Relaxed surfaces of HfPd3 (Pm-3m)

Miller indices refer to the conventional cell with roughly a = 4.0 Å. A slab's termination, or an adsorbate's site, needn't be the most stable one. Unless it was free, the lattice is the bulk crystal's, which may come from another functional.

A (111) slab (4 Hf and 12 Pd atoms), relaxed in RPBE:
16
Lattice="5.7221 0 0 2.8611 4.9555 0 0 0 22.0082" pbc="T T F"
Pd 1.443 0.833 7.486
Pd 4.279 0.833 7.486
Pd 2.861 3.289 7.486
Hf 5.722 3.304 7.671
Hf 2.861 1.652 9.677
Pd 5.722 1.645 9.853
Pd 4.286 4.133 9.853
Pd 7.159 4.133 9.853
Pd 2.861 0.007 12.155
Pd 1.437 2.474 12.155
Pd 4.286 2.474 12.155
Hf 0 0 12.331
Hf 5.722 3.304 14.337
Pd 1.418 0.818 14.522
Pd 4.305 0.818 14.522
Pd 2.861 3.319 14.522

A (111) slab with C added as an adsorbate (1 C, 4 Hf and 12 Pd atoms), relaxed in RPBE with the first 8 atoms held:
17
Lattice="5.7221 0 0 2.8611 4.9555 0 0 0 22.0082" pbc="T T F"
Pd 1.443 0.833 6.236
Pd 4.279 0.833 6.236
Pd 2.861 3.289 6.236
Hf 5.722 3.304 6.421
Hf 2.861 1.652 8.427
Pd 5.722 1.645 8.603
Pd 4.286 4.133 8.603
Pd 7.159 4.133 8.603
Pd 2.861 0.029 10.905
Pd 4.3 2.479 10.917
Pd 7.145 2.479 10.917
Hf 2.861 4.932 10.988
Pd 2.861 3.379 13.228
Hf 5.722 3.445 13.226
Pd 1.452 0.886 13.31
Pd 4.27 0.886 13.31
C 5.722 1.602 14.405

A (111) slab with C added as an adsorbate (1 C, 4 Hf and 12 Pd atoms), relaxed in RPBE with the first 8 atoms held:
17
Lattice="5.7221 0 0 2.8611 4.9555 0 0 0 22.0082" pbc="T T F"
Pd 1.443 0.833 6.236
Pd 4.279 0.833 6.236
Pd 2.861 3.289 6.236
Hf 5.722 3.304 6.421
Hf 2.861 1.652 8.427
Pd 5.722 1.645 8.603
Pd 4.286 4.133 8.603
Pd 7.159 4.133 8.603
Pd 2.861 0.014 10.908
Pd 4.298 2.471 10.909
Pd 7.146 2.471 10.909
Hf 2.861 4.95 11.005
Hf 5.722 3.301 13.2
Pd 2.861 3.415 13.209
Pd 1.42 0.961 13.315
Pd 4.302 0.961 13.315
C 2.861 0.164 14.374

A (111) slab with O added as an adsorbate (4 Hf, 1 O and 12 Pd atoms), relaxed in RPBE with the first 8 atoms held:
17
Lattice="5.7221 0 0 2.8611 4.9555 0 0 0 22.0082" pbc="T T F"
Pd 1.443 0.833 6.236
Pd 4.279 0.833 6.236
Pd 2.861 3.289 6.236
Hf 5.722 3.304 6.421
Hf 2.861 1.652 8.427
Pd 5.722 1.645 8.603
Pd 4.286 4.133 8.603
Pd 7.159 4.133 8.603
Pd 2.844 0.006 10.881
Pd 1.449 2.467 10.912
Pd 4.278 2.49 10.881
Hf 5.694 0.016 11.051
Pd 1.361 0.887 13.246
Pd 4.238 0.857 13.173
Pd 2.773 3.334 13.246
Hf 5.684 3.325 13.252
O 4.505 4.006 14.59

A (111) slab with O added as an adsorbate (4 Hf, 1 O and 12 Pd atoms), relaxed in RPBE with the first 8 atoms held:
17
Lattice="5.7221 0 0 2.8611 4.9555 0 0 0 22.0082" pbc="T T F"
Pd 1.443 0.833 6.236
Pd 4.279 0.833 6.236
Pd 2.861 3.289 6.236
Hf 5.722 3.304 6.421
Hf 2.861 1.652 8.427
Pd 5.722 1.645 8.603
Pd 4.286 4.133 8.603
Pd 7.159 4.133 8.603
Pd 2.861 0.016 10.886
Pd 1.433 2.476 10.88
Pd 4.278 2.469 10.886
Hf 2.906 4.929 11.072
Pd 1.502 0.807 13.245
Pd 4.334 0.801 13.176
Pd 2.913 3.251 13.245
Hf 5.681 3.328 13.244
O 6.78 2.693 14.633

A (111) slab with O added as an adsorbate (4 Hf, 1 O and 12 Pd atoms), relaxed in RPBE with the first 8 atoms held:
17
Lattice="5.7221 0 0 2.8611 4.9555 0 0 0 22.0082" pbc="T T F"
Pd 1.443 0.833 6.236
Pd 4.279 0.833 6.236
Pd 2.861 3.289 6.236
Hf 5.722 3.304 6.421
Hf 2.861 1.652 8.427
Pd 5.722 1.645 8.603
Pd 4.286 4.133 8.603
Pd 7.159 4.133 8.603
Pd 2.861 0.012 10.876
Pd 1.441 2.472 10.876
Pd 4.281 2.472 10.876
Hf 0 0 11.051
Pd 1.435 0.829 13.187
Pd 4.287 0.829 13.187
Pd 2.861 3.298 13.187
Hf 5.722 3.304 13.371
O 5.722 3.304 15.162
